Relaxed point defects in SrSiO3 (P21/c)

Each is one defect in a periodic cell, named by the atoms that it adds and removes. Nearby atoms may have rearranged, and its site needn't be the most stable one. Unless it was free, the lattice is the bulk crystal's, which may come from another functional.

Ti in place of one Si atom (O48Si15Sr16Ti), loosely relaxed in r2SCAN:
80
Lattice="7.4762 -6.0792 0.011 7.4762 6.0792 0.011 1.3358 0 12.0194" pbc="T T T"
O 9.557 -3.41 0.513
O 2.686 -0.792 0.549
O 9.597 2.666 0.526
O 10.158 -0.799 0.559
Si 5.722 -2.526 1.136
Si 5.715 3.552 1.118
O 6.454 -1.1 1.245
O 6.421 4.991 1.232
Si 10.103 -2.144 1.418
Si 10.115 3.949 1.428
Sr 8.327 -5.487 1.528
Sr 8.309 0.593 1.515
O 6.462 -3.776 1.809
O 6.479 2.32 1.799
O 4.214 -2.485 1.89
O 11.675 -2.541 1.862
Sr 4.59 0.534 1.914
Sr 12.002 0.54 1.907
O 9.277 -1.976 2.771
O 9.276 4.119 2.772
O 10.029 1.079 3.235
O 2.664 1.089 3.256
O 7.751 -5.663 4.048
Sr 7.286 -2.419 4.087
Sr 7.289 3.598 4.075
O 12.702 -0.793 4.151
O 5.373 -0.671 4.247
O 7.643 0.539 4.161
Sr 10.977 -2.516 4.502
Sr 3.506 -2.356 4.512
Si 1.78 0.891 4.57
Si 9.224 0.925 4.602
O 5.442 1.997 4.833
O 12.812 2.117 4.796
Si 6.139 0.557 4.927
Ti 13.569 0.524 4.956
O 9.102 -3.843 5.43
O 2.308 -0.335 5.541
O 9.765 -0.346 5.508
O 9.167 2.271 5.46
O 6.496 0.379 6.54
O 7.099 -2.228 6.572
O 7.065 3.905 6.56
O 13.997 0.444 6.771
Si 10.127 -0.523 7.119
O 3.379 -1.952 7.243
O 10.824 -1.966 7.228
Si 2.662 -0.52 7.151
Si 7.048 -0.89 7.44
Si 14.531 -0.902 7.539
Sr 5.245 2.472 7.531
Sr 5.241 -3.572 7.584
O 3.41 0.732 7.806
O 10.899 0.714 7.784
Sr 8.955 -3.6 7.92
O 8.624 -0.504 7.89
Sr 8.98 2.498 7.945
O 8.651 5.504 7.955
O 6.229 -1.078 8.797
O 13.733 -1.163 8.896
O 6.994 1.951 9.241
O 7.005 -4.092 9.275
Sr 11.712 -0.56 10.107
Sr 4.235 -0.548 10.104
O 9.81 -2.347 10.236
O 4.595 2.473 10.165
O 12.071 2.482 10.175
O 9.812 3.731 10.263
Sr 7.981 -0.63 10.521
Si 6.175 -3.962 10.624
Si 6.18 2.107 10.604
Sr 7.992 5.452 10.575
O 9.842 -5.023 10.819
O 9.846 1.058 10.83
Si 10.555 -3.59 10.916
Si 10.565 2.49 10.934
O 6.697 -2.694 11.544
O 6.141 0.759 11.46
O 13.598 0.766 11.48
O 6.719 3.369 11.522

Ti in place of one Si atom (O48Si15Sr16Ti, charge +2), loosely relaxed in r2SCAN:
80
Lattice="7.4762 -6.0792 0.011 7.4762 6.0792 0.011 1.3358 0 12.0194" pbc="T T T"
O 9.479 -3.626 0.395
O 2.78 -0.784 0.51
O 9.636 2.683 0.535
Si 5.813 3.469 1.049
Si 5.802 -2.596 1.107
O 6.55 -1.174 1.217
O 6.357 4.961 1.192
Sr 0.749 0.363 1.405
Si 10.195 3.963 1.403
Sr 8.332 0.666 1.496
O 6.692 2.293 1.655
O 6.55 -3.83 1.804
O 9.891 -1.175 1.761
Ti 10.15 -3.047 1.934
O 4.289 -2.505 1.874
Sr 4.734 0.39 1.904
Sr 12.054 0.587 2.025
O 4.445 3.21 1.995
O 9.347 4.258 2.735
O 9.441 -1.686 3.078
O 2.471 1.455 3.054
O 10.042 1.192 3.271
Sr 7.32 3.589 4.005
O 7.703 -5.34 4.132
Sr 7.206 -2.392 4.139
O 12.968 -0.585 4.146
O 5.378 -0.661 4.218
O 7.652 0.557 4.166
Sr 3.548 -2.412 4.501
Si 9.254 -4.942 4.55
Si 9.214 0.995 4.621
O 5.425 1.999 4.775
O 12.904 2.06 4.785
Sr 11.301 -2.2 4.874
Si 6.135 0.572 4.913
Si 13.665 0.656 4.881
O 2.396 -0.147 5.348
O 9.284 -3.593 5.38
O 9.12 2.352 5.454
O 9.798 -0.235 5.562
O 6.944 3.889 6.418
O 6.471 0.377 6.526
O 13.965 0.448 6.496
O 7.082 -2.232 6.573
Si 2.664 -0.429 6.99
O 3.384 -1.86 7.093
Si 10.082 -0.417 7.181
O 10.865 -1.821 7.336
Si 14.485 -0.88 7.331
Si 7.015 -0.888 7.437
Sr 5.262 2.417 7.573
Sr 12.688 2.501 7.559
O 3.356 0.812 7.716
O 8.612 5.522 7.709
Sr 8.922 -3.557 7.926
O 8.583 -0.506 7.906
O 10.816 0.828 7.871
Sr 8.957 2.63 7.914
O 13.712 -1.116 8.709
O 6.205 -1.103 8.791
O 7.018 1.946 9.247
O 6.948 -4.251 9.277
Sr 11.67 -0.637 9.872
Sr 4.186 -0.645 10.037
O 4.585 2.326 10.117
O 9.827 -2.415 10.192
O 12.063 2.549 10.165
O 9.734 3.631 10.277
Sr 7.891 5.429 10.433
Sr 7.991 -0.668 10.515
Si 6.18 2.045 10.599
Si 13.59 2.03 10.636
O 9.77 -5.136 10.659
Si 10.516 -3.728 10.789
Si 10.577 2.443 10.949
O 9.987 0.938 10.953
O 6.761 -2.826 11.535
O 6.218 0.73 11.494
O 13.386 0.67 11.482
O 6.617 3.362 11.508

Ti in place of one Si atom (O48Si15Sr16Ti, charge -2), loosely relaxed in r2SCAN:
80
Lattice="7.4762 -6.0792 0.011 7.4762 6.0792 0.011 1.3358 0 12.0194" pbc="T T T"
O 9.528 -3.432 0.526
O 2.702 -0.795 0.591
O 10.161 -0.818 0.551
O 9.646 2.64 0.561
Si 5.697 3.539 1.082
Si 5.717 -2.5 1.176
O 6.407 4.972 1.175
O 6.433 -1.07 1.276
Si 10.091 -2.162 1.409
Sr 8.311 0.568 1.539
Si 10.13 3.94 1.46
Sr 8.28 -5.529 1.6
O 6.487 2.308 1.734
O 6.473 -3.752 1.818
O 11.657 -2.615 1.826
O 4.219 -2.482 1.948
Sr 12.005 0.573 1.923
Sr 4.571 0.558 1.963
O 9.265 -1.994 2.762
O 9.265 4.114 2.78
O 9.998 1.113 3.231
O 2.609 1.025 3.294
O 12.708 -0.824 3.872
Sr 7.263 3.669 4.043
O 7.678 -5.706 4.131
Sr 7.273 -2.54 4.156
O 7.674 0.395 4.188
O 5.362 -0.733 4.255
Sr 11.006 -2.557 4.44
Sr 3.469 -2.375 4.573
Si 1.691 0.852 4.614
Si 9.23 0.895 4.622
O 5.476 1.938 4.692
O 12.731 2.054 4.819
Si 6.154 0.497 4.907
Ti 13.29 0.384 5.112
O 9.133 -3.827 5.414
O 9.064 2.269 5.441
O 9.883 -0.284 5.544
O 2.279 -0.348 5.59
O 6.841 4.091 6.415
O 6.429 0.421 6.537
O 7.102 -2.123 6.574
Si 11.223 -0.335 6.65
O 14.3 0.641 6.795
O 11.077 -1.916 7.121
O 3.385 -2.004 7.22
Si 2.625 -0.584 7.195
Si 7.009 -0.81 7.514
Si 14.526 -0.811 7.5
Sr 5.266 2.452 7.492
Sr 5.334 -3.501 7.608
Sr 9.005 -3.252 7.81
O 3.324 0.7 7.861
O 11.062 0.737 7.883
Sr 9.03 2.145 7.941
O 8.651 5.271 8
O 8.432 -0.401 8.135
O 6.011 -1.101 8.755
O 13.677 -1.056 8.841
O 6.951 2.013 9.234
O 7.088 -3.961 9.324
Sr 11.618 -0.571 10.009
Sr 4.166 -0.54 10.125
O 4.538 2.427 10.162
O 12.085 2.477 10.199
O 9.781 -2.369 10.267
O 9.829 3.743 10.356
Sr 7.915 -0.657 10.484
Sr 7.961 5.426 10.513
Si 6.201 -3.939 10.639
Si 6.133 2.108 10.592
O 9.794 -5.055 10.893
Si 10.507 -3.624 10.937
O 9.837 1.069 10.853
Si 10.588 2.485 10.97
O 6.121 0.77 11.462
O 13.629 0.775 11.469
O 6.662 3.381 11.493
O 6.657 -2.669 11.598

Ti in place of one Si atom (O48Si15Sr16Ti, charge -4), loosely relaxed in r2SCAN:
80
Lattice="7.4762 -6.0792 0.011 7.4762 6.0792 0.011 1.3358 0 12.0194" pbc="T T T"
O 9.628 -3.508 0.461
O 10.112 -0.853 0.519
O 2.679 -0.826 0.613
O 9.655 2.612 0.583
Si 5.675 3.571 1.027
O 6.422 4.985 1.073
Si 5.702 -2.492 1.192
O 6.413 -1.059 1.251
Si 10.083 -2.205 1.366
Sr 8.287 0.563 1.532
Si 10.117 3.917 1.493
Sr 8.27 -5.518 1.645
O 6.452 2.311 1.618
O 6.448 -3.769 1.777
O 11.664 -2.539 1.82
Sr 4.579 0.575 1.947
O 4.213 -2.478 1.981
Sr 12.053 0.509 1.974
O 9.188 -2.143 2.662
O 9.241 4.017 2.811
O 10.006 0.923 3.223
O 2.644 0.871 3.259
O 12.886 -0.872 3.864
O 7.482 0.957 3.981
O 7.703 -5.536 4.107
Sr 7.224 3.576 4.092
O 5.424 -0.68 4.213
Sr 7.355 -2.55 4.304
Sr 10.919 -2.191 4.513
Si 9.117 0.734 4.577
Si 1.747 0.85 4.606
Sr 10.985 3.634 4.634
O 5.258 2 4.83
Si 6.096 0.623 4.86
O 12.814 2.175 5.05
O 8.992 -0.752 5.121
Ti 13.293 0.39 5.207
O 9.323 -3.831 5.4
O 9.251 2.057 5.502
O 2.263 -0.397 5.591
O 6.499 0.428 6.463
O 6.991 4.001 6.478
O 7.141 -2.155 6.706
Si 11.527 -0.317 6.794
O 14.645 0.738 6.794
Si 2.588 -0.606 7.209
O 3.411 -1.996 7.253
O 11.101 -1.867 7.266
Si 14.489 -0.756 7.444
Sr 5.248 2.439 7.43
Si 7.073 -0.758 7.502
Sr 5.369 -3.488 7.62
Sr 9.022 -3.341 7.78
O 3.294 0.687 7.863
Sr 9.089 2.161 7.923
O 11.195 0.765 8.012
O 8.657 5.194 8.046
O 8.469 -0.317 8.154
O 6.035 -0.977 8.742
O 13.691 -0.979 8.841
O 6.958 2.049 9.208
O 7.09 -3.928 9.376
Sr 11.611 -0.625 10.01
Sr 4.144 -0.584 10.102
O 4.515 2.408 10.075
O 12.073 2.553 10.222
O 9.753 -2.393 10.299
O 9.792 3.739 10.418
Sr 7.913 -0.645 10.472
Si 6.107 2.118 10.541
Sr 7.945 5.452 10.486
Si 6.172 -3.915 10.666
O 9.798 -5.087 10.863
Si 10.512 -3.66 10.898
O 9.85 1.061 10.866
Si 10.58 2.484 10.993
O 6.089 0.782 11.419
O 13.581 0.799 11.49
O 6.568 3.412 11.451
O 6.615 -2.637 11.618

Ti in place of one Si atom (O48Si15Sr16Ti, charge -3, atomic moments summing to 0.8 μB), loosely relaxed in r2SCAN:
80
Lattice="7.4762 -6.0792 0.011 7.4762 6.0792 0.011 1.3358 0 12.0194" pbc="T T T"
O 9.515 -3.448 0.518
O 10.162 -0.838 0.524
O 2.698 -0.814 0.574
O 9.646 2.624 0.568
Si 5.707 3.531 1.075
O 6.431 4.958 1.14
Si 5.712 -2.499 1.153
O 6.429 -1.068 1.229
Si 10.09 -2.174 1.392
Si 10.131 3.93 1.457
Sr 8.293 -5.534 1.611
Sr 8.323 0.538 1.554
O 6.492 2.289 1.712
O 6.474 -3.755 1.771
O 11.656 -2.637 1.795
O 4.225 -2.474 1.942
Sr 4.589 0.552 1.948
Sr 12.067 0.531 1.968
O 9.255 -2.001 2.739
O 9.27 4.1 2.778
O 10.032 1.067 3.247
O 2.675 1.018 3.297
O 12.77 -0.936 3.847
O 7.705 -5.58 4.035
Sr 7.27 3.671 4.07
Sr 7.241 -2.64 4.21
O 5.386 -0.709 4.235
O 7.665 0.481 4.158
Sr 11.027 -2.52 4.418
Sr 3.524 -2.386 4.584
Si 1.705 0.867 4.588
Si 9.239 0.883 4.634
O 5.469 1.961 4.733
Si 6.16 0.519 4.905
O 12.773 2.17 4.968
Ti 13.226 0.325 5.154
O 9.195 -3.824 5.416
O 9.112 2.265 5.445
O 2.233 -0.36 5.582
O 9.768 -0.343 5.569
O 6.445 0.421 6.532
O 6.914 4.067 6.467
O 7.166 -2.107 6.617
Si 11.178 -0.345 6.635
O 14.383 0.668 6.818
O 3.398 -1.975 7.227
O 11.011 -1.899 7.228
Si 2.617 -0.57 7.183
Si 7.036 -0.786 7.535
Si 14.545 -0.783 7.51
Sr 5.242 2.486 7.457
Sr 5.333 -3.519 7.554
Sr 8.991 -3.326 7.823
O 3.322 0.723 7.828
O 11.023 0.756 7.863
Sr 9.029 2.196 7.935
O 8.674 5.269 8.04
O 8.427 -0.324 8.18
O 6.013 -1.091 8.754
O 13.687 -1.034 8.851
O 6.918 2.036 9.211
O 7.07 -3.977 9.333
Sr 11.559 -0.6 9.927
Sr 4.14 -0.571 10.094
O 4.517 2.485 10.152
O 12.063 2.452 10.201
O 9.729 -2.375 10.29
O 9.808 3.718 10.372
Sr 7.895 -0.642 10.496
Sr 7.949 5.434 10.535
Si 6.179 -3.949 10.641
Si 6.106 2.128 10.57
O 9.805 -5.067 10.865
Si 10.489 -3.623 10.93
O 9.821 1.047 10.883
Si 10.574 2.461 10.98
O 6.069 0.783 11.43
O 13.635 0.787 11.503
O 6.67 3.373 11.484
O 6.618 -2.656 11.582

Ti in place of one Si atom (O48Si15Sr16Ti, charge -1, atomic moments summing to 0.8 μB), loosely relaxed in r2SCAN:
80
Lattice="7.4762 -6.0792 0.011 7.4762 6.0792 0.011 1.3358 0 12.0194" pbc="T T T"
O 9.511 -3.44 0.503
O 2.674 -0.81 0.546
O 9.629 2.632 0.53
O 10.151 -0.83 0.563
Si 5.716 -2.52 1.143
Si 5.695 3.528 1.09
O 6.446 -1.093 1.222
O 6.403 4.964 1.194
Si 10.077 -2.183 1.409
Si 10.118 3.931 1.427
Sr 8.304 0.571 1.539
Sr 8.298 -5.532 1.585
O 6.456 -3.772 1.808
O 11.648 -2.623 1.818
O 6.474 2.298 1.757
O 4.217 -2.469 1.91
Sr 4.577 0.539 1.9
Sr 12 0.528 1.919
O 9.249 -2.009 2.761
O 9.263 4.081 2.756
O 10.022 1.091 3.245
O 2.653 1.01 3.251
O 12.652 -0.834 3.954
O 7.78 -5.829 4.101
Sr 7.242 -2.531 4.135
Sr 7.253 3.67 4.053
O 5.397 -0.666 4.229
O 7.648 0.575 4.163
Sr 10.967 -2.504 4.482
Sr 3.508 -2.339 4.521
Si 1.758 0.827 4.576
Si 9.223 0.955 4.616
O 5.433 2.005 4.826
Si 6.143 0.569 4.918
Ti 13.437 0.474 4.971
O 12.702 2.152 4.951
O 9.102 -3.857 5.368
O 9.758 -0.319 5.523
O 9.163 2.298 5.478
O 2.396 -0.322 5.589
O 6.485 0.396 6.535
O 7.04 4.007 6.517
O 7.123 -2.199 6.587
O 14.351 0.63 6.767
Si 10.113 -0.514 7.133
O 10.767 -1.978 7.229
Si 2.731 -0.536 7.188
O 3.46 -1.96 7.282
Si 7.044 -0.861 7.449
Si 14.599 -0.793 7.498
Sr 12.759 2.446 7.548
Sr 5.251 2.536 7.492
Sr 8.895 -3.67 7.83
O 3.45 0.735 7.843
O 10.904 0.695 7.827
O 8.61 -0.452 7.901
Sr 8.991 2.542 7.944
O 8.739 5.396 8.011
O 6.233 -1.045 8.808
O 13.732 -1.048 8.827
O 6.973 1.998 9.207
O 7.025 -4.061 9.305
Sr 4.231 -0.58 10.097
Sr 11.716 -0.584 10.103
O 9.782 -2.356 10.239
O 4.576 2.506 10.153
O 12.065 2.472 10.167
O 9.802 3.705 10.294
Sr 7.978 -0.645 10.527
Si 6.165 -3.964 10.631
Si 6.157 2.113 10.572
Sr 7.982 5.447 10.558
O 9.843 -5.049 10.79
O 9.854 1.032 10.846
Si 10.529 -3.605 10.899
Si 10.57 2.464 10.943
O 6.116 0.762 11.42
O 13.587 0.757 11.474
O 6.706 3.369 11.489
O 6.661 -2.694 11.561

Ti in place of one Si atom (O48Si15Sr16Ti, charge +1, atomic moments summing to 0.8 μB), loosely relaxed in r2SCAN:
80
Lattice="7.4762 -6.0792 0.011 7.4762 6.0792 0.011 1.3358 0 12.0194" pbc="T T T"
O 9.672 -3.374 0.505
O 10.206 -0.748 0.543
O 2.762 -0.793 0.601
O 9.573 2.702 0.561
Si 5.776 3.583 1.14
Si 5.769 -2.533 1.179
O 6.493 5.012 1.255
Si 10.184 -2.086 1.401
O 6.491 -1.118 1.396
Sr 8.363 -5.456 1.479
Sr 8.31 0.639 1.451
Si 10.167 3.941 1.473
O 6.501 2.34 1.833
O 6.525 -3.753 1.911
O 4.254 -2.583 1.899
O 11.751 -2.416 1.921
Sr 4.628 0.548 1.859
Sr 12.009 0.6 1.937
O 9.357 -1.929 2.752
O 9.404 4.126 2.854
O 9.972 1.095 3.204
O 2.76 1.178 3.259
O 7.884 -5.983 3.944
Sr 7.316 -2.071 3.851
O 7.595 0.582 4.14
Sr 7.389 3.651 4.105
O 5.294 -0.554 4.169
O 12.637 0.193 4.404
Sr 10.922 -2.578 4.498
Si 1.834 0.739 4.465
Sr 3.598 -2.414 4.568
Si 9.193 0.938 4.579
Si 6.09 0.619 4.912
O 12.316 1.533 4.939
O 5.455 2.092 4.906
Ti 6.744 -4.883 5.069
O 8.736 -4.02 5.266
O 9.669 -0.389 5.449
O 2.455 -0.323 5.543
O 9.149 2.272 5.462
O 6.651 -2.407 6.333
O 6.453 0.281 6.497
O 7.026 4.041 6.522
O 14.299 0.691 6.901
O 10.771 -2.114 7.032
Si 9.994 -0.7 7.051
O 3.435 -2.002 7.218
Si 2.749 -0.555 7.161
Si 6.842 -1.118 7.292
Si 14.589 -0.795 7.531
Sr 5.287 2.5 7.538
O 8.472 -0.988 7.711
O 3.463 0.715 7.818
Sr 12.569 2.31 7.759
Sr 8.924 -3.721 7.92
O 10.641 0.522 7.867
Sr 8.968 2.566 7.917
O 8.742 5.427 7.968
O 6.114 -1.234 8.706
O 13.744 -1.034 8.869
O 7.055 1.963 9.232
O 7.037 -4.043 9.326
Sr 4.278 -0.535 10.139
Sr 11.735 -0.524 10.14
O 9.892 -2.334 10.218
O 4.665 2.447 10.158
Sr 7.997 -0.666 10.329
O 12.108 2.414 10.264
O 9.876 3.742 10.251
Si 6.249 2.093 10.605
Sr 8.026 5.447 10.579
Si 6.24 -3.948 10.692
O 9.889 -4.998 10.849
Si 10.631 -3.574 10.912
O 9.835 1.075 10.861
Si 10.574 2.497 10.969
O 6.236 0.717 11.417
O 6.777 -2.659 11.583
O 13.723 0.79 11.554
O 6.755 3.355 11.551
